Relaxed point defects in ZnHgGe2P4 (I-42m)

Each is one defect in a periodic cell, named by the atoms that it adds and removes. Nearby atoms may have rearranged, and its site needn't be the most stable one. Unless it was free, the lattice is the bulk crystal's, which may come from another functional.

One P vacancy (Ge12Hg6P23Zn6, charge -3), loosely relaxed in r2SCAN:
47
Lattice="2.731 -8.1929 -5.6573 -2.731 8.1929 -5.6573 10.9239 0 0" pbc="T T T"
P 9.791 -1.133 -9.862
P 6.77 1.307 -9.863
P 4.259 -1.302 -9.829
Ge 2.717 0.095 -8.661
Ge 0.094 2.703 -8.665
Ge 5.485 -2.757 -8.482
Ge 10.978 -2.68 -8.453
Ge 8.236 0.052 -8.464
Ge 5.426 2.723 -8.486
P 6.887 4.066 -7.159
P 4.158 -4.138 -7.058
P 9.49 -4.018 -7.146
P 1.536 -1.425 -7.142
P 6.926 -1.442 -7.147
P 4.063 1.408 -7.116
P 9.518 1.501 -7.141
P 1.403 4.051 -7.114
Zn 2.897 -8.025 -5.761
Zn 2.789 -2.775 -5.695
Hg 10.92 -0.038 -5.712
Zn 2.767 2.76 -5.69
Zn 8.207 2.769 -5.686
Hg 10.948 -5.409 -5.627
Zn 8.078 -2.849 -5.64
Hg 5.498 -0.006 -5.65
Hg 0.054 5.519 -5.612
Hg 5.543 5.557 -5.599
Hg 4.72 -6.216 -5.157
P 6.667 -4.248 -4.272
P 1.423 -3.947 -4.183
P 9.413 -1.454 -4.239
P 4.053 -1.432 -4.198
P 1.439 1.435 -4.228
P 6.919 1.47 -4.233
P 4.088 4.041 -4.204
P 9.5 4.063 -4.201
Ge 10.902 -2.69 -2.874
Ge 8.187 0.034 -2.868
Ge 5.456 -2.768 -2.815
Ge 2.773 0.035 -2.826
Ge 5.47 2.694 -2.811
Ge 0.043 2.779 -2.827
P 1.326 -1.297 -1.505
P 6.783 -1.279 -1.497
P 9.626 1.35 -1.504
P 4.071 1.387 -1.385
Zn 5.447 0.02 -0.05

One P vacancy (Ge12Hg6P23Zn6, charge +1), loosely relaxed in r2SCAN:
47
Lattice="2.731 -8.1929 -5.6573 -2.731 8.1929 -5.6573 10.9239 0 0" pbc="T T T"
Zn 5.49 -0.054 -11.266
P 4.174 -1.307 -9.83
P 9.71 -1.214 -9.805
P 6.762 1.299 -9.846
Ge 2.653 0.121 -8.65
Ge 0.106 2.637 -8.652
Ge 5.467 -2.729 -8.472
Ge 8.209 0.042 -8.456
Ge 10.971 -2.706 -8.448
Ge 5.45 2.688 -8.439
P 1.508 -1.386 -7.165
P 9.513 1.508 -7.165
P 3.956 -4.016 -7.116
P 9.475 -3.995 -7.118
P 6.919 -1.442 -7.112
P 4.009 1.391 -7.121
P 1.395 3.988 -7.134
P 6.896 4.019 -7.11
Hg 5.582 -5.347 -5.813
Hg 5.474 -0.026 -5.658
Hg 10.889 -0.015 -5.728
Zn 2.759 2.749 -5.667
Hg 10.892 -5.398 -5.611
Zn 8.159 -2.757 -5.589
Zn 2.697 -2.703 -5.608
Zn 8.195 2.737 -5.633
Hg 0.041 5.45 -5.608
Hg 5.534 5.483 -5.578
P 1.435 -4.023 -4.184
P 4.049 -1.438 -4.19
P 9.495 -1.432 -4.193
P 1.426 1.426 -4.231
P 6.885 1.43 -4.206
P 4.042 4.033 -4.181
P 9.482 4.034 -4.193
P 6.845 -4.081 -4.133
Ge 2.73 0.005 -2.871
Ge -0.006 2.715 -2.864
Ge 5.43 -2.749 -2.768
Ge 10.924 -2.745 -2.828
Ge 8.17 -0.01 -2.834
Ge 5.477 2.73 -2.816
P 1.361 -1.333 -1.485
P 4.194 1.23 -1.462
P 9.562 1.35 -1.487
P 6.786 -1.328 -1.439
Zn 10.767 -0.148 -0.229

One P vacancy (Ge12Hg6P23Zn6, charge -1), loosely relaxed in r2SCAN:
47
Lattice="2.731 -8.1929 -5.6573 -2.731 8.1929 -5.6573 10.9239 0 0" pbc="T T T"
Zn 5.493 -0.069 -11.262
P 4.232 -1.358 -9.807
P 9.705 -1.214 -9.783
P 6.757 1.296 -9.829
Ge 2.641 0.106 -8.771
Ge 0.085 2.624 -8.765
Ge 5.498 -2.756 -8.484
Ge 10.971 -2.706 -8.423
Ge 8.206 0.047 -8.424
Ge 5.443 2.688 -8.418
P 1.51 -1.375 -7.166
P 9.512 1.52 -7.16
P 3.977 -4.023 -7.112
P 9.48 -4.02 -7.098
P 6.917 -1.453 -7.1
P 3.993 1.37 -7.143
P 1.383 3.97 -7.149
P 6.881 4.049 -7.111
Hg 5.583 -5.356 -5.8
Hg 5.456 0.002 -5.67
Hg 10.903 -0.003 -5.737
Zn 2.754 2.735 -5.701
Zn 8.196 2.745 -5.665
Hg 10.916 -5.405 -5.577
Zn 8.17 -2.755 -5.602
Zn 2.677 -2.69 -5.641
Hg 0.085 5.424 -5.611
Hg 5.515 5.493 -5.564
P 1.392 -3.943 -4.162
P 4.047 -1.444 -4.187
P 9.468 -1.386 -4.19
P 1.433 1.43 -4.218
P 6.894 1.438 -4.194
P 4.056 3.983 -4.176
P 9.477 4.04 -4.184
P 6.854 -4.071 -4.124
Ge 2.727 -0.008 -2.859
Ge -0.001 2.725 -2.855
Ge 5.423 -2.756 -2.756
Ge 10.892 -2.704 -2.84
Ge 8.163 0.01 -2.831
Ge 5.485 2.707 -2.811
P 1.354 -1.337 -1.468
P 9.579 1.354 -1.472
P 6.786 -1.318 -1.436
P 4.188 1.218 -1.446
Zn 10.781 -0.144 -0.21

One P vacancy (Ge12Hg6P23Zn6, charge -2, atomic moments summing to 0.6 μB), loosely relaxed in r2SCAN:
47
Lattice="2.731 -8.1929 -5.6573 -2.731 8.1929 -5.6573 10.9239 0 0" pbc="T T T"
P 9.789 -1.136 -9.866
P 6.769 1.309 -9.872
P 4.233 -1.289 -9.838
Ge 2.713 0.11 -8.629
Ge 0.102 2.693 -8.632
Ge 5.48 -2.74 -8.475
Ge 10.975 -2.684 -8.465
Ge 8.232 0.05 -8.477
Ge 5.434 2.728 -8.492
P 1.528 -1.422 -7.152
P 6.891 4.061 -7.153
P 4.148 -4.119 -7.063
P 9.49 -4.005 -7.142
P 6.93 -1.435 -7.144
P 4.069 1.421 -7.114
P 9.509 1.493 -7.142
P 1.417 4.048 -7.125
Zn 2.893 -8.031 -5.754
Zn 2.785 -2.758 -5.682
Hg 5.505 -0.009 -5.651
Hg 10.914 -0.041 -5.71
Zn 2.77 2.764 -5.677
Zn 8.197 2.765 -5.666
Hg 10.936 -5.411 -5.642
Zn 8.081 -2.845 -5.628
Hg 0.044 5.511 -5.618
Hg 5.544 5.564 -5.607
Hg 4.733 -6.212 -5.194
P 6.676 -4.249 -4.276
P 1.446 -3.98 -4.201
P 9.431 -1.469 -4.237
P 4.058 -1.428 -4.201
P 1.438 1.435 -4.228
P 6.906 1.464 -4.217
P 4.083 4.061 -4.207
P 9.503 4.056 -4.203
Ge 10.922 -2.713 -2.868
Ge 8.194 0.022 -2.862
Ge 5.467 -2.764 -2.827
Ge 2.765 0.029 -2.835
Ge 5.456 2.718 -2.8
Ge 0.043 2.771 -2.828
P 1.329 -1.304 -1.508
P 6.778 -1.278 -1.495
P 9.627 1.343 -1.502
P 4.065 1.375 -1.387
Zn 5.449 0.019 -0.041

One Hg vacancy (Ge12Hg5P24Zn6, charge -2), relaxed in r2SCAN:
47
Lattice="2.731 -8.1929 -5.6573 -2.731 8.1929 -5.6573 10.9239 0 0" pbc="T T T"
Zn 0 0 -11.313
P 4.159 -1.285 -9.841
P 9.621 -1.312 -9.849
P 1.305 1.312 -9.85
P 6.767 1.285 -9.841
Ge 5.467 -2.724 -8.483
Ge 5.459 2.725 -8.483
Ge 10.97 -2.69 -8.441
Ge 2.674 -0.037 -8.434
Ge 8.252 0.038 -8.433
Ge -0.046 2.69 -8.442
P 3.998 -4.011 -7.142
P 9.492 -4.009 -7.117
P 6.922 -1.432 -7.115
P 4.004 1.433 -7.116
P 1.433 4.008 -7.118
P 6.927 4.011 -7.142
P 1.257 -1.265 -6.988
P 9.669 1.266 -6.987
Hg 5.462 -5.424 -5.658
Zn 2.649 -2.668 -5.722
Hg 5.463 0 -5.653
Zn 8.276 2.668 -5.722
Hg 5.463 5.425 -5.658
Hg 10.929 -5.46 -5.649
Zn 8.286 -2.645 -5.603
Zn 2.639 2.644 -5.603
Hg -0.003 5.46 -5.649
P 9.682 -1.247 -4.337
P 1.243 1.248 -4.335
P 1.44 -4.02 -4.186
P 6.933 -3.989 -4.198
P 4.009 -1.442 -4.205
P 6.917 1.441 -4.204
P 3.992 3.99 -4.199
P 9.484 4.022 -4.186
Ge 10.892 -2.679 -2.889
Ge 2.673 0.034 -2.891
Ge 8.254 -0.035 -2.891
Ge 0.032 2.681 -2.89
Ge 5.452 -2.733 -2.828
Ge 5.473 2.734 -2.829
P 1.302 -1.301 -1.469
P 6.778 -1.299 -1.481
P 4.147 1.3 -1.482
P 9.624 1.301 -1.47
Zn 5.462 0 -0.014

One Zn vacancy (Ge12Hg6P24Zn5, charge -2), loosely relaxed in r2SCAN:
47
Lattice="2.731 -8.1929 -5.6573 -2.731 8.1929 -5.6573 10.9239 0 0" pbc="T T T"
Zn 5.462 0 -11.311
P 4.141 -1.296 -9.851
P 9.787 -1.14 -9.907
P 1.138 1.139 -9.906
P 6.784 1.296 -9.851
Ge 5.443 -2.736 -8.486
Ge 10.89 -2.697 -8.51
Ge 2.687 0.033 -8.507
Ge 8.238 -0.033 -8.507
Ge 0.033 2.695 -8.51
Ge 5.482 2.736 -8.487
P 4.037 -4.06 -7.118
P 9.512 -4.063 -7.111
P 1.446 -1.45 -7.113
P 6.898 -1.447 -7.123
P 4.028 1.446 -7.123
P 9.477 1.451 -7.112
P 1.412 4.061 -7.112
P 6.886 4.061 -7.117
Hg 11.024 -5.571 -5.749
Zn 2.74 -2.758 -5.653
Zn 8.192 -2.763 -5.664
Hg 0 0 -5.659
Hg 5.463 -0.001 -5.661
Zn 2.733 2.761 -5.665
Zn 8.183 2.759 -5.653
Hg -0.098 5.571 -5.749
Hg 5.365 -5.56 -5.555
Hg 5.557 5.561 -5.554
P 1.436 -4.063 -4.202
P 6.875 -4.057 -4.203
P 9.483 -1.455 -4.205
P 4.032 -1.439 -4.196
P 6.892 1.439 -4.195
P 1.442 1.454 -4.205
P 4.048 4.056 -4.203
P 9.489 4.063 -4.203
Ge 5.474 -2.724 -2.815
Ge 10.966 -2.715 -2.823
Ge 2.69 -0.029 -2.814
Ge 8.234 0.028 -2.814
Ge -0.043 2.715 -2.823
Ge 5.449 2.724 -2.816
P 6.787 -1.294 -1.454
P 4.137 1.294 -1.454
P 1.146 -1.157 -1.428
P 9.779 1.156 -1.429

One Ge vacancy (Ge11Hg6P24Zn6, charge -4), loosely relaxed in r2SCAN:
47
Lattice="2.731 -8.1929 -5.6573 -2.731 8.1929 -5.6573 10.9239 0 0" pbc="T T T"
Zn 5.447 0.003 -11.306
Zn 0.104 0.028 -11.249
P 4.175 -1.347 -9.857
P 9.618 -1.295 -9.846
P 6.764 1.287 -9.849
P 1.21 1.332 -9.673
Ge 2.702 0 -8.582
Ge 5.446 -2.769 -8.478
Ge 10.941 -2.729 -8.499
Ge 5.459 2.73 -8.493
Ge 8.208 0.028 -8.403
P 9.523 1.532 -7.314
P 1.404 3.929 -7.314
P 9.52 -4.052 -7.112
P 4.006 -4.044 -7.092
P 6.883 -1.479 -7.129
P 1.447 -1.431 -7.128
P 4.033 1.406 -7.143
P 6.891 4.05 -7.145
Hg 10.806 0.077 -5.78
Zn 8.225 2.663 -5.752
Zn 2.703 2.797 -5.751
Hg 0.117 5.379 -5.778
Zn 8.212 -2.735 -5.651
Hg 5.466 -0.01 -5.651
Hg 5.46 5.468 -5.653
Zn 2.633 -2.759 -5.591
Hg 5.365 -5.558 -5.544
Hg 11.022 -5.373 -5.54
P 6.892 -4.02 -4.197
P 4.038 -1.439 -4.183
P 9.478 -1.383 -4.198
P 1.428 1.434 -4.242
P 6.901 1.463 -4.198
P 4.025 4 -4.197
P 9.495 4.025 -4.236
P 1.521 -4.06 -4.017
Ge 10.951 -2.732 -2.923
Ge 2.714 -0.002 -2.843
Ge 8.211 0.041 -2.819
Ge 0.002 2.729 -2.843
Ge 5.461 2.729 -2.819
Ge 5.454 -2.763 -2.744
P 1.289 -1.303 -1.471
P 6.776 -1.251 -1.47
P 4.136 1.316 -1.453
P 9.652 1.313 -1.431

One interstitial P atom (Ge12Hg6P25Zn6, charge +1), loosely relaxed in r2SCAN:
49
Lattice="2.731 -8.1929 -5.6573 -2.731 8.1929 -5.6573 10.9239 0 0" pbc="T T T"
Zn 5.504 -0.023 -11.291
P 2.047 0.582 -10.348
P 4.32 -1.409 -9.814
P 9.644 -1.275 -9.794
P 6.757 1.287 -9.818
Ge 5.577 -2.796 -8.483
Ge 10.94 -2.743 -8.459
Ge 2.939 -0.193 -8.367
Ge 8.185 0.005 -8.441
Ge 5.467 2.711 -8.442
Ge -0.205 2.929 -8.362
P 4.043 -3.995 -7.124
P 9.476 -4.023 -7.118
P 1.447 -1.467 -7.073
P 6.909 -1.446 -7.084
P 4.028 1.436 -7.076
P 9.48 1.422 -7.063
P 1.434 4.034 -7.077
P 6.886 4.037 -7.104
Hg 5.673 -5.307 -5.8
Hg 10.871 -5.455 -5.629
Zn 2.714 -2.758 -5.604
Zn 8.186 -2.742 -5.636
Hg 0.034 -0.004 -5.629
Hg 5.44 -0.031 -5.629
Zn 2.718 2.717 -5.623
Zn 8.194 2.749 -5.649
Hg 0.017 5.463 -5.585
Hg 5.487 5.492 -5.623
P 3.317 -6.133 -4.686
P 12.203 -3.92 -4.155
P 4.009 -1.447 -4.167
P 9.432 -1.388 -4.217
P 1.435 1.43 -4.154
P 6.893 1.43 -4.234
P 4.091 3.983 -4.204
P 9.495 4.018 -4.168
P 6.908 -4.02 -4.126
Ge 8.137 0.009 -2.868
Ge 5.516 2.709 -2.86
Ge 5.441 -2.724 -2.791
Ge 10.807 -2.663 -2.834
Ge 2.714 -0.012 -2.796
Ge -0.004 2.713 -2.795
P 1.273 -1.353 -1.457
P 6.77 -1.303 -1.458
P 4.239 1.269 -1.483
P 9.544 1.29 -1.477
Zn 10.787 -0.106 -0.12

One interstitial P atom (Ge12Hg6P25Zn6, charge +3), relaxed in r2SCAN:
49
Lattice="2.731 -8.1929 -5.6573 -2.731 8.1929 -5.6573 10.9239 0 0" pbc="T T T"
Zn 5.459 -0.042 -11.274
P 4.084 -1.274 -9.871
P 6.71 1.36 -9.904
P 1.198 1.257 -9.843
P 9.554 -1.357 -9.698
Ge 5.212 -2.723 -8.458
P 8.192 -2.731 -8.547
Ge 11.174 -2.735 -8.459
Ge 2.707 0.037 -8.506
Ge 8.164 0.253 -8.454
Ge 0.004 2.778 -8.479
Ge 5.45 2.772 -8.535
P 9.481 -3.999 -7.221
P 6.906 -1.462 -7.217
P 4.075 1.437 -7.177
P 6.945 3.983 -7.181
P 3.955 -4.1 -7.07
P 1.507 -1.36 -7.068
P 9.532 1.533 -7.066
P 1.465 4.05 -7.129
Hg 5.461 5.461 -5.95
Hg 5.417 -5.537 -5.656
Zn 2.732 -2.729 -5.659
Hg 0.045 0.078 -5.656
Zn 2.764 2.719 -5.735
Hg 0.001 5.462 -5.717
Hg 11.071 -5.534 -5.567
Hg 5.32 0.074 -5.568
Zn 8.195 2.779 -5.619
Zn 8.193 -2.73 -5.535
P 6.835 -4.054 -4.218
P 1.456 -3.984 -4.189
P 4.011 -1.476 -4.19
P 9.553 -1.406 -4.22
P 6.949 1.375 -4.247
P 1.535 1.473 -4.183
P 9.571 4.006 -4.213
P 4.097 4.088 -4.043
Ge 5.458 -2.731 -2.85
Ge 10.933 -2.725 -2.85
Ge 8.205 -0.044 -2.878
Ge 2.732 -0.047 -2.821
Ge 5.489 2.479 -2.801
Ge 0.024 2.692 -2.849
P 1.269 -1.315 -1.468
P 6.711 -1.248 -1.519
P 9.578 1.292 -1.518
P 4.123 1.202 -1.408
Zn 10.885 0.005 -0.073

One interstitial P atom (Ge12Hg6P25Zn6, charge -1), loosely relaxed in r2SCAN:
49
Lattice="2.731 -8.1929 -5.6573 -2.731 8.1929 -5.6573 10.9239 0 0" pbc="T T T"
P 1.205 1.352 -9.896
P 9.648 -1.359 -9.812
P 3.964 -1.175 -9.827
P 6.786 1.216 -9.842
Ge -0.098 2.766 -8.568
Ge 5.263 -2.521 -8.477
Ge 2.615 0.112 -8.5
Ge 5.48 2.679 -8.509
Ge 10.993 -2.732 -8.429
Ge 8.21 -0.041 -8.445
P 4.055 1.4 -7.153
P 1.314 4.044 -7.214
P 4.064 -4.059 -7.106
P 9.597 -3.991 -7.063
P 1.465 -1.384 -7.089
P 6.869 -1.42 -7.096
P 9.536 1.406 -7.125
P 6.917 3.929 -7.113
Zn 2.588 2.662 -5.948
Hg 5.546 -5.544 -5.685
Zn 2.758 -2.754 -5.68
Zn 8.185 -2.746 -5.681
Hg 10.928 -5.537 -5.627
Hg 0.069 0.034 -5.56
Hg 5.477 0.034 -5.556
Zn 8.255 2.673 -5.647
Hg 5.574 5.311 -5.577
Hg -0.05 5.445 -5.62
Zn 2.768 8.034 -5.589
Zn 8.174 8.136 -5.65
P 3.412 4.573 -4.628
P 6.923 -4.065 -4.202
P 1.37 -3.994 -4.237
P 4.054 -1.486 -4.188
P 9.503 -1.467 -4.208
P 7.034 1.366 -4.151
P 1.556 1.498 -4.116
P 9.5 3.982 -4.149
P 3.688 2.716 -3.656
Ge 5.496 -2.759 -2.824
Ge 10.884 -2.772 -2.829
Ge 2.778 -0.103 -2.758
Ge 8.243 -0.073 -2.812
Ge 0.003 2.701 -2.791
Ge 5.711 2.593 -2.676
P 1.245 -1.363 -1.47
P 6.833 -1.373 -1.44
P 4.255 1.127 -1.376
P 9.626 1.247 -1.442

One interstitial P atom (Ge12Hg6P25Zn6, charge +2, atomic moments summing to 0.6 μB), loosely relaxed in r2SCAN:
49
Lattice="2.731 -8.1929 -5.6573 -2.731 8.1929 -5.6573 10.9239 0 0" pbc="T T T"
Zn 5.457 -0.051 -11.256
P 6.722 1.354 -9.893
P 4.096 -1.295 -9.849
P 1.199 1.253 -9.833
P 9.555 -1.358 -9.711
P 8.193 -2.73 -8.601
Ge 2.726 0.044 -8.502
Ge 0.01 2.793 -8.477
Ge 5.452 2.768 -8.541
Ge 5.221 -2.752 -8.415
Ge 11.166 -2.707 -8.419
Ge 8.189 0.252 -8.422
P 9.486 -4.002 -7.23
P 6.903 -1.459 -7.227
P 4.072 1.456 -7.176
P 6.949 3.971 -7.186
P 3.923 -4.125 -7.059
P 1.538 -1.337 -7.058
P 9.552 1.566 -7.052
P 1.473 4.067 -7.136
Hg 5.462 5.461 -5.975
Hg 5.414 -5.539 -5.652
Hg 0.048 0.078 -5.652
Zn 2.757 2.727 -5.737
Hg 0.001 5.463 -5.706
Hg 11.033 -5.52 -5.608
Zn 2.731 -2.73 -5.649
Zn 8.194 -2.73 -5.582
Hg 5.354 0.06 -5.607
Zn 8.198 2.79 -5.599
P 1.442 -3.993 -4.2
P 6.847 -4.047 -4.231
P 4.023 -1.47 -4.202
P 9.54 -1.413 -4.231
P 6.937 1.381 -4.238
P 1.535 1.479 -4.177
P 9.563 4.024 -4.189
P 4.098 4.091 -4.052
Ge 5.467 -2.722 -2.859
Ge 10.924 -2.735 -2.859
Ge 8.198 -0.04 -2.884
Ge 2.723 -0.065 -2.822
Ge 5.468 2.481 -2.768
Ge 0.006 2.681 -2.842
P 1.261 -1.332 -1.476
P 6.706 -1.239 -1.522
P 9.578 1.271 -1.518
P 4.102 1.169 -1.399
Zn 10.898 0.006 -0.078

One interstitial Hg atom (Ge12Hg7P24Zn6, charge +2), relaxed in r2SCAN:
49
Lattice="2.731 -8.1929 -5.6573 -2.731 8.1929 -5.6573 10.9239 0 0" pbc="T T T"
Zn 5.433 -0.073 -11.136
P 4.126 -1.36 -9.753
P 6.82 1.229 -9.845
P 1.278 1.27 -9.806
P 9.827 -1.088 -9.631
Ge 5.475 2.63 -8.551
Ge 2.717 -0.009 -8.434
Ge 0.001 2.729 -8.447
Ge 5.359 -2.754 -8.316
Ge 11.026 -2.7 -8.317
Ge 8.218 0.1 -8.307
P 7.101 3.841 -7.256
P 4.05 1.422 -7.116
P 1.426 4.046 -7.112
P 3.988 -4.072 -6.987
P 9.5 -4.033 -7.037
P 1.476 -1.389 -6.983
P 6.895 -1.431 -7.036
P 9.507 1.525 -6.973
Hg 5.462 5.46 -6.96
Zn 2.709 2.702 -5.728
Hg 5.459 -5.498 -5.581
Hg 10.941 -5.482 -5.617
Zn 2.734 -2.73 -5.608
Zn 8.196 -2.734 -5.612
Hg 0.005 0.035 -5.58
Hg 5.456 0.012 -5.616
Hg 0.005 5.456 -5.644
Zn 8.222 2.805 -5.479
P 1.479 -4.058 -4.211
P 6.898 -4.037 -4.183
P 3.979 -1.397 -4.211
P 9.485 -1.423 -4.186
P 6.836 1.505 -4.186
Hg 5.458 5.469 -4.235
P 1.454 1.462 -4.148
P 9.523 4.095 -4.095
P 3.826 3.827 -3.972
Ge 5.365 -2.728 -2.901
Ge 11.018 -2.727 -2.898
Ge 8.179 0.098 -2.892
Ge 2.727 0.003 -2.786
Ge 0.012 2.742 -2.779
Ge 5.438 2.637 -2.651
P 6.555 -1.111 -1.594
P 9.607 1.308 -1.463
P 1.31 -1.32 -1.448
P 4.149 1.209 -1.317
Zn 0.025 0.028 -0.073

One interstitial Zn atom (Ge12Hg6P24Zn7, charge +2), relaxed in r2SCAN:
49
Lattice="2.731 -8.1929 -5.6573 -2.731 8.1929 -5.6573 10.9239 0 0" pbc="T T T"
P 4.131 -1.311 -9.891
P 1.272 1.271 -9.871
P 6.743 1.309 -9.891
P 9.674 -1.26 -9.824
Zn 8.2 -2.737 -8.667
Ge 5.326 -2.755 -8.486
Ge 11.081 -2.727 -8.482
Ge 2.734 0 -8.517
Ge 8.205 0.135 -8.472
Ge 0.02 2.732 -8.499
Ge 5.466 2.737 -8.522
P 9.543 -4.071 -7.152
P 6.866 -1.411 -7.152
P 4.061 1.413 -7.17
P 6.941 3.98 -7.152
P 4.001 -4.081 -7.094
P 1.497 -1.412 -7.092
P 9.536 1.467 -7.085
P 1.456 4.028 -7.149
Zn 2.732 2.689 -5.753
Hg 5.48 5.444 -5.833
Zn 2.75 -2.748 -5.662
Zn 8.204 -2.739 -5.65
Hg 0.009 5.449 -5.713
Hg 5.465 -5.494 -5.644
Hg 11.031 -5.531 -5.588
Hg 0.033 0 -5.646
Hg 5.377 0.052 -5.581
Zn 8.219 2.737 -5.65
Zn 2.732 8.16 -5.648
P 1.457 -4.017 -4.195
P 6.896 -4.037 -4.221
P 4.029 -1.467 -4.195
P 9.516 -1.445 -4.223
P 1.485 1.437 -4.213
P 6.939 1.401 -4.231
P 4.004 3.968 -4.165
P 9.543 4.019 -4.228
Ge 5.479 -2.74 -2.851
Ge 10.935 -2.738 -2.852
Ge 8.21 -0.033 -2.863
Ge 0.023 2.707 -2.859
Ge 2.733 -0.027 -2.841
Ge 5.477 2.576 -2.813
P 1.297 -1.316 -1.486
P 6.744 -1.277 -1.485
P 9.613 1.296 -1.516
P 4.147 1.236 -1.431
Zn 0.018 0.023 -0.094

One interstitial Zn atom (Ge12Hg6P24Zn7, charge +1, atomic moments summing to 0.5 μB), relaxed in r2SCAN:
49
Lattice="2.731 -8.1929 -5.6573 -2.731 8.1929 -5.6573 10.9239 0 0" pbc="T T T"
P 4.121 -1.286 -9.88
P 1.271 1.272 -9.873
P 6.72 1.326 -9.886
P 9.669 -1.273 -9.807
Zn 8.203 -2.739 -8.644
Ge 5.317 -2.747 -8.492
Ge 11.092 -2.733 -8.491
Ge 2.728 0.021 -8.52
Ge 8.196 0.144 -8.48
Ge 0.028 2.742 -8.497
Ge 5.451 2.747 -8.533
P 9.551 -4.076 -7.151
P 4.055 1.431 -7.167
P 6.929 3.978 -7.16
P 3.984 -4.087 -7.104
P 1.51 -1.403 -7.102
P 6.859 -1.407 -7.148
P 9.536 1.486 -7.091
P 1.461 4.042 -7.144
Hg 5.478 5.448 -5.829
Hg 5.463 -5.492 -5.661
Zn 2.748 -2.746 -5.667
Zn 8.207 -2.742 -5.654
Hg 0.029 0.002 -5.663
Zn 2.737 2.71 -5.736
Hg 0.01 5.45 -5.689
Hg 11.038 -5.541 -5.584
Hg 5.372 0.06 -5.579
Zn 8.216 2.74 -5.648
Zn 2.734 8.161 -5.649
P 1.465 -4.015 -4.19
P 6.888 -4.032 -4.227
P 4.024 -1.471 -4.193
P 9.525 -1.452 -4.227
P 1.486 1.434 -4.216
P 6.963 1.384 -4.226
P 9.557 3.994 -4.218
P 4.007 3.983 -4.15
Ge 5.479 -2.733 -2.856
Ge 10.934 -2.749 -2.856
Ge 8.226 -0.045 -2.873
Ge 0.028 2.684 -2.863
Ge 2.728 -0.037 -2.843
Ge 5.484 2.566 -2.824
P 1.294 -1.33 -1.484
P 6.752 -1.273 -1.496
P 9.622 1.277 -1.511
P 4.143 1.221 -1.437
Zn 0.014 -0.001 -0.078

One interstitial Ge atom (Ge13Hg6P24Zn6, charge +2), relaxed in r2SCAN:
49
Lattice="2.731 -8.1929 -5.6573 -2.731 8.1929 -5.6573 10.9239 0 0" pbc="T T T"
Zn 5.457 -0.036 -11.287
P 4.087 -1.262 -9.865
P 1.236 1.288 -9.855
P 6.702 1.355 -9.891
P 9.624 -1.289 -9.769
Ge 8.194 -2.73 -8.561
Ge 5.234 -2.72 -8.466
Ge 11.154 -2.737 -8.467
Ge 2.709 0.053 -8.502
Ge 8.166 0.23 -8.461
Ge 0.012 2.779 -8.486
Ge 5.439 2.773 -8.527
P 4.043 1.465 -7.158
P 6.937 3.987 -7.175
P 3.954 -4.092 -7.082
P 9.542 -4.067 -7.147
P 1.508 -1.367 -7.078
P 6.847 -1.397 -7.143
P 9.533 1.53 -7.079
P 1.452 4.057 -7.126
Hg 5.46 5.461 -5.915
Hg 5.445 -5.503 -5.67
Zn 2.732 -2.729 -5.658
Hg 0.017 0.045 -5.669
Zn 2.726 2.728 -5.716
Hg 0.001 5.463 -5.686
Hg 11.068 -5.559 -5.569
Zn 8.196 -2.731 -5.575
Hg 5.322 0.097 -5.57
Zn 8.198 2.771 -5.629
P 1.456 -3.999 -4.192
P 6.847 -4.033 -4.216
P 4.009 -1.461 -4.194
P 9.54 -1.427 -4.217
P 1.498 1.443 -4.195
P 6.956 1.378 -4.234
P 9.568 3.994 -4.206
P 4.03 4.022 -4.113
Ge 8.215 -0.045 -2.87
Ge 5.453 -2.724 -2.849
Ge 10.935 -2.734 -2.849
Ge 2.722 -0.05 -2.828
Ge 5.488 2.501 -2.808
Ge 0.021 2.675 -2.844
P 1.281 -1.325 -1.467
P 6.717 -1.254 -1.515
P 9.609 1.264 -1.5
P 4.121 1.205 -1.422
Zn 0.004 0.001 -0.058

P in place of one Hg atom (Ge12Hg5P25Zn6, charge +1), relaxed in r2SCAN:
48
Lattice="2.731 -8.1929 -5.6573 -2.731 8.1929 -5.6573 10.9239 0 0" pbc="T T T"
Zn 10.925 -0.006 -11.295
P 9.597 -1.35 -9.883
P 1.327 1.337 -9.881
P 4.142 -1.257 -9.842
P 6.788 1.249 -9.83
Ge 10.842 -2.758 -8.468
Ge 5.408 -2.716 -8.494
Ge 8.192 -0.102 -8.466
Ge 2.737 0.081 -8.473
Ge 0.09 2.745 -8.462
Ge 5.512 2.71 -8.49
P 9.472 -4.092 -7.124
P 3.971 -3.98 -7.137
P 6.862 -1.468 -7.124
P 4.06 1.454 -7.125
P 6.952 3.978 -7.137
P 1.456 4.084 -7.125
P 1.271 -1.304 -6.95
P 9.646 1.305 -6.925
Hg 5.495 -5.342 -5.652
Zn 8.239 -2.709 -5.73
Hg 5.463 -0.006 -5.659
Zn 2.69 2.702 -5.731
Hg 5.424 5.335 -5.656
Hg 10.926 -5.508 -5.645
Zn 2.67 -2.712 -5.627
Zn 8.245 2.712 -5.613
Hg 0 5.498 -5.649
P 10.916 0.008 -5.531
P 9.605 -1.308 -4.353
P 1.3 1.327 -4.35
P 1.456 -4.084 -4.187
P 6.992 -3.975 -4.18
P 4.047 -1.468 -4.221
P 6.863 1.467 -4.219
P 3.931 3.97 -4.178
P 9.474 4.073 -4.19
Ge 2.725 -0.076 -2.861
Ge 8.188 0.074 -2.86
Ge 5.506 -2.715 -2.832
Ge 10.987 -2.743 -2.847
Ge -0.068 2.739 -2.839
Ge 5.411 2.712 -2.827
P 1.286 -1.293 -1.474
P 6.81 -1.313 -1.482
P 4.106 1.306 -1.479
P 9.635 1.281 -1.472
Zn 5.464 -0.002 -0.042
